Relaxed point defects in Lu2PtGe6 (C2/m)

Each is one defect in a periodic cell, named by the atoms that it adds and removes. Nearby atoms may have rearranged, and its site needn't be the most stable one. Unless it was free, the lattice is the bulk crystal's, which may come from another functional.

One interstitial H atom (Ge12HLu4Pt2), relaxed in r2SCAN with the lattice free:
19
Lattice="5.9951 0.0199 10.765 -9.9914 -4.0778 -10.7659 -8.0033 -4.0886 -21.5389" pbc="T T T"
Lu -9.091 -6.032 -19.81
Pt -7.076 -4.04 -18.489
Ge -11.066 -5.85 -17.356
Ge -7.07 -5.857 -14.879
Ge -8.837 -4.056 -14.879
Ge -5.294 -4.054 -14.89
Ge -6.986 -4.246 -11.718
Ge -3.13 -3.875 -11.331
Ge -8.965 -3.972 -10.156
Ge -5.173 -4 -9.791
Lu -3.089 -2.01 -8.994
Ge -6.834 -4.023 -6.585
Ge -3.302 -4.021 -6.589
Ge -5.07 -2.218 -6.584
Ge -1.063 -2.223 -4.123
Pt -5.062 -4.029 -2.972
Lu -2.939 -2.048 -1.682
Lu 0.825 -2.004 -1.654
H -1.109 -1.77 -0.458
